Relaxed structures: amorphous As9Si6S85

A learned potential made each cell by melting and quenching, and set its density. DFT then relaxed only the atoms.

A cell of the glass (As8S70Si5), relaxed in r2SCAN-D3:
83
Lattice="13.2705 0 0 0 13.2705 0 0 0 13.2705" pbc="T T T"
S 5.306 7.075 0.162
As 6.841 1.188 0.303
S 12.584 11.916 0.384
S 11.643 3.991 0.502
S 9.635 4.18 0.789
S 8.811 8.676 0.771
Si 2.847 9.091 0.759
S 1.257 1.355 1.064
S 0.832 6.437 1.141
S 10.763 9.156 1.205
S 3.032 11.203 1.185
S 0.85 8.506 1.257
As 10.595 11.421 1.441
S 4.227 7.811 1.819
S 6.366 12.739 1.763
S 6.305 2.745 1.908
Si 0.387 12.862 1.952
S 3.004 1.741 2.103
S 8.052 7.521 2.284
S 1.871 11.589 2.877
S 1.067 5.761 3.07
S 2.947 4.895 3.303
As 6.154 1.03 3.353
S 12.273 0.205 3.458
S 11.366 11.616 3.618
S 2.604 2.914 3.742
S 7.344 8.859 3.699
S 8.422 1.049 4.042
S 11.411 7.355 4.539
As 0.717 9.026 4.695
S 8.928 4.528 4.772
S 6.945 4.173 5.018
S 10.315 9.074 5.026
S 6.636 11.814 5.092
S 11.953 3.804 5.416
S 6.019 6.02 5.407
S 8.426 8.455 5.408
S 2.889 8.831 5.409
S 8.231 12.835 5.424
S 12.91 7.383 5.928
S 0.429 10.901 5.963
S 0.069 2.991 6.616
S 3.639 12.197 6.628
Si 2.376 10.463 6.663
As 10.063 4.114 6.752
S 10.127 1.821 6.965
S 1.459 4.589 7.1
S 4.856 5.824 7.058
S 3.936 2.426 7.422
S 8.377 1.197 7.827
S 10.172 11.039 7.989
As 7.298 3.225 8.306
S 2.534 3.7 8.494
S 10.56 7.37 8.457
S 7.655 8.88 8.698
As 12.282 8.987 8.712
S 2.484 10.011 8.741
Si 3.45 11.912 8.741
S 5.335 2.132 8.839
S 5.914 6.032 8.824
S 5.994 8 9.461
S 2.252 0.155 9.649
S 0.47 7.365 9.684
S 5.323 11.936 9.745
S 9.152 7.846 9.795
Si 10.405 11.213 9.993
S 11.925 4.639 10.077
S 10.812 0.063 10.42
S 8.169 2.755 10.356
S 11.892 9.85 10.735
S 13.073 3.172 10.919
S 12.599 6.37 11.027
S 8.814 10.74 11.44
S 2.379 12.441 11.458
S 7.995 12.624 11.536
S 7.315 4.019 11.769
S 3.315 8.992 11.94
As 4.629 12.302 11.887
S 9.666 0.422 12.098
S 3.827 6.964 12.054
S 4.955 1.249 12.3
S 11.962 2.399 12.484
S 8.747 5.273 12.51

A cell of the glass (As6S67Si5), relaxed in r2SCAN-D3:
78
Lattice="13.0028 0 0 0 13.0028 0 0 0 13.0028" pbc="T T T"
S 5.512 5.01 0.181
Si 8.602 8.359 0.463
S 9.183 6.284 0.62
S 4.442 6.355 1.317
S 3.687 1.836 1.536
S 4.435 11.417 1.523
S 9.618 1.187 1.678
As 9.909 11.914 1.942
S 1.348 9.928 2.022
S 7.658 8.962 2.313
S 2.058 0.901 2.404
S 1.355 5.492 2.431
S 12.112 12.337 2.382
S 8.509 5.93 2.586
S 5.92 12.316 2.632
S 3.382 5.261 2.718
S 6.761 2.694 2.881
Si 5.136 1.304 3.021
S 12.833 10.598 3.244
As 3.054 10.801 3.261
S 9.23 8.971 3.592
S 3.937 8.757 3.726
S 9.774 6.824 3.804
S 0.746 6.794 3.937
As 2.109 1.99 4.406
S 7.52 2.399 4.818
S 9.189 1.233 4.862
S 5.535 9.485 4.853
S 4.282 1.483 4.961
As 8.477 12.096 5.365
S 1.138 0.292 5.555
S 0.511 5.666 5.607
S 6.856 6.715 5.833
S 5.744 5.023 6.067
S 10.512 11.456 6.106
S 2.552 5.51 6.227
S 5.669 8.315 6.491
S 2.734 10.266 6.795
S 11.731 1.857 7.138
S 0.731 1.405 7.243
S 9.297 4.411 7.265
S 0.714 10.37 7.348
S 7.471 12.687 7.373
S 3.897 11.707 7.604
S 7.748 3.25 7.989
S 6.082 4.451 8.03
S 2.665 5.502 8.244
Si 10.333 11.904 8.198
S 10.817 0.932 8.735
S 8.325 11.389 8.71
Si 10.229 5.248 9.001
S 2.894 7.417 8.989
S 10.091 7.383 9.046
S 8.015 7.607 9.043
S 12.325 4.844 9.145
S 4.786 10.68 9.177
As 0.551 11.301 9.414
S 11.393 10.562 9.457
As 0.797 7.815 9.81
S 2.126 2.875 10.706
S 6.925 0.812 10.832
S 9.578 4.367 10.822
S 7.209 7.064 10.814
S 1.391 9.761 10.821
S 4.352 11.677 10.954
S 4.084 2.806 11.087
Si 11.686 4.532 11.168
S 4.823 4.759 11.256
S 1.193 6.478 11.608
S 6.219 12.038 11.664
S 12.289 2.654 12.04
S 7.016 8.724 12.067
S 7.306 2.037 12.399
S 12.285 6.222 12.364
S 1.194 3.08 12.612
S 9.349 1.748 12.749
S 9.768 11.325 12.748
S 10.432 9.371 12.996

A cell of the glass (As8S70Si5), relaxed in r2SCAN-D3:
83
Lattice="13.2705 0 0 0 13.2705 0 0 0 13.2705" pbc="T T T"
S 5.034 6.013 0.042
As 11.6 8.639 0.078
S 11.768 5.475 0.214
Si 0.512 6.241 0.232
As 9.846 11.716 0.154
S 5.375 12.124 0.323
S 7.18 1.601 0.671
S 5.366 0.786 1.116
S 6.234 6.911 1.388
As 2.536 4.602 1.64
S 1.579 1.412 1.745
S 11.313 1.431 1.955
S 1.284 6.394 2.218
S 9.846 2.74 2.411
S 11.929 8.736 2.353
S 9.757 11.242 2.389
S 0.969 3.224 2.531
S 9.95 9.215 2.665
S 4.938 7.843 2.765
S 3.031 11.838 2.894
S 10.671 4.515 3.082
S 12.994 12.319 3.416
As 1.667 0.222 3.69
S 11.796 0.6 3.895
S 8.534 0.387 4.483
S 3.386 10.662 4.526
S 3.454 5.43 4.589
S 4.909 6.909 4.564
S 1.855 9.263 4.629
S 6.955 10.873 4.838
S 4.564 3.703 4.989
S 7.145 1.72 5.236
As 10.77 4.081 5.311
S 0.349 5.798 5.623
S 8.597 11.99 5.617
S 11.615 6.166 5.682
S 8.626 4.587 5.915
S 4.107 0.756 6.27
S 7.41 7.947 6.262
S 0.742 9.807 6.256
S 6.409 9.753 6.426
As 3.12 2.805 6.466
S 8.01 2.815 6.746
S 9.306 8.248 7.037
S 12.341 12.682 7.331
S 0.969 5.638 7.6
S 11.327 1.125 7.83
S 3.035 13.062 7.754
S 1.674 8.906 7.883
S 12.652 2.687 8.053
S 0.428 7.404 8.493
S 6.419 13.241 8.483
S 3.833 3.396 8.615
S 5.448 4.63 8.63
S 4.758 6.579 8.723
S 12.385 11.437 8.994
Si 8.897 7.843 9.095
Si 4.508 12.976 9.332
S 8.586 5.753 9.368
S 7.242 8.984 9.8
S 0.971 11.466 9.802
S 9.286 11.958 9.902
S 13.191 2.755 10.047
S 10.482 8.749 10.198
S 3.576 6.83 10.42
S 4.293 11.097 10.36
As 7.393 13.018 10.559
S 8.421 1.741 10.685
Si 8.85 10.04 10.731
S 4.185 1.005 11.031
S 11.494 3.383 11.02
S 7.698 5.932 11.297
S 0.957 12.97 11.287
S 11.595 5.396 11.409
As 6.911 2.823 11.989
S 4.513 7.646 12.009
Si 3.95 12.407 12.02
S 8.444 4.467 12.483
S 0.45 8.183 12.621
S 1.824 4.807 12.685
S 8.383 10.08 12.788
S 11.838 10.854 12.797
S 1.984 12.073 12.828

A cell of the glass (As6S67Si5), relaxed in r2SCAN-D3:
78
Lattice="13.0028 0 0 0 13.0028 0 0 0 13.0028" pbc="T T T"
S 0.086 5.3 0.159
S 8.873 12.869 0.155
S 6.754 3.489 0.894
S 8.479 7.723 0.912
S 5.982 11.359 0.964
S 7.186 0.041 1.23
S 4.13 8.555 1.246
As 10.677 8.027 1.519
S 10.247 2.846 1.612
S 2.429 9.606 1.659
S 5.833 5.077 1.991
S 11.209 1.22 2.378
S 1.014 8.31 2.449
S 10.599 10.113 2.464
S 10.811 4.552 2.641
S 2.612 0.364 2.769
S 4.396 1.388 2.785
S 2.153 4.32 3.045
S 0.643 2.929 3.351
S 9.801 0.429 3.711
S 7.712 10.404 3.798
S 6.454 4.75 3.867
S 5.598 0.459 4.202
S 1.507 1.302 4.243
S 8.18 5.896 4.209
S 9.679 9.766 4.238
S 3.628 6.937 4.296
S 9.772 4.642 4.42
Si 1.816 8.057 4.422
S 6.401 8.964 4.389
Si 2.254 5.395 4.881
As 3.89 10.762 4.965
S 0.53 6.608 5.338
S 10.762 0.078 5.459
S 1.877 9.834 5.579
S 4.825 0.867 6.034
S 5.509 9.639 6.13
S 3.319 12.439 6.39
S 2.77 4.123 6.47
S 10.538 1.705 6.722
S 12.407 2.653 6.797
S 7.759 12.588 6.784
S 6.243 5.326 7.313
S 8.809 10.884 7.424
S 3.327 7.361 7.729
S 12.69 12.41 8.022
S 8.101 5.49 8.161
As 2.152 5.525 8.254
S 6.436 12.548 8.416
Si 12.996 1.477 8.475
As 5.102 6.551 8.903
S 2.009 1.714 9.196
S 0.465 9.436 9.261
S 11.394 9.524 9.297
As 1.319 11.542 9.335
As 7.955 11.266 9.492
S 8.217 4.18 9.721
S 3.785 4.885 9.689
S 9.533 12.863 10.001
S 12 2.086 10.273
S 11.784 6.307 10.308
S 4.995 9.676 10.46
S 8.815 7.996 10.716
Si 10.94 8.189 10.896
S 4.686 11.678 10.859
Si 0.862 1.356 11.007
S 3.255 8.713 11.05
S 7.022 5.199 11.154
S 8.474 0.907 11.358
S 0.801 12.28 11.471
S 11.377 5.207 12.015
S 5.881 3.766 12.097
S 1.588 4.301 12.215
S 8.154 9.028 12.398
S 3.781 7.439 12.546
S 11.644 9.021 12.71
S 1.596 2.287 12.773
S 4.345 11.921 12.868

A cell of the glass (As8S69Si5), relaxed in r2SCAN-D3:
82
Lattice="13.2163 0 0 0 13.2163 0 0 0 13.2163" pbc="T T T"
S 9.501 6.773 0.067
S 7.471 0.686 0.434
S 1.319 11.677 0.368
S 1.856 3.643 0.45
Si 7.559 7.561 0.491
As 6 4.371 0.84
S 2.596 13.213 0.947
S 1.459 6.959 1.448
S 0.298 2.789 1.521
S 7.914 9.363 1.521
S 11.367 9.825 1.495
As 6.017 10.684 1.529
S 4.202 9.338 1.72
S 6.488 6.352 1.875
As 9.102 3.175 1.975
S 11.559 13.183 2.069
Si 1.382 1.124 2.321
S 7.865 1.29 2.349
S 1.103 8.718 2.47
S 10.601 11.448 2.509
S 4.633 4.064 2.645
S 4.556 1.981 2.927
S 12.334 8.7 2.94
S 13.158 0.066 3.459
Si 4.215 9.951 3.758
S 6.049 11.048 3.783
S 2.75 1.746 3.876
S 10.204 2.669 3.919
S 2.627 11.248 4.373
As 7.626 4.619 4.785
S 9.916 4.461 4.884
S 4.013 8.182 4.974
S 9.655 8.495 5.041
As 7.399 7.966 5.095
S 0.018 3.412 5.475
S 1.834 4.437 5.568
S 11.469 11.547 5.81
S 6.906 2.765 5.931
S 0.807 8.932 6.189
S 9.453 11.862 6.151
S 3.358 11.217 6.301
S 7.445 6.118 6.437
Si 9.15 9.786 6.627
As 2.985 9.009 6.824
S 7.052 9.413 6.812
S 0.645 0.39 6.923
S 13.049 2.339 7.18
S 1.695 5.637 7.219
S 12.486 12.234 7.498
S 9.424 1.991 7.82
S 7.493 2.953 7.845
S 11.542 7.846 8.124
S 0.15 8.669 8.198
S 4.659 4.898 8.42
S 10.173 9.38 8.491
S 2.671 4.583 8.718
S 7.103 12.648 9.078
S 11.168 4.472 9.167
S 5.133 6.703 9.328
S 10.272 2.531 9.511
S 4.986 10.153 9.669
As 2.206 1.129 9.982
S 6.858 10.823 10.01
S 5.325 2.043 10.305
S 1.075 12.372 10.314
S 6.975 0.868 10.549
S 2.214 9.54 10.884
S 0.479 2.219 11.01
S 11.115 5.214 11.044
As 9.205 6.462 11.046
S 7.635 4.771 11.12
Si 5.938 6.049 11.207
S 2.319 7.521 11.411
S 3.876 10.527 11.465
S 3.828 1.362 11.563
S 1.09 3.982 11.778
S 6.489 8.002 11.922
S 0.093 12.381 12.121
S 4.515 5.077 12.438
S 0.788 7.191 12.732
S 9.431 0.499 13.036
S 10.013 2.463 13.201
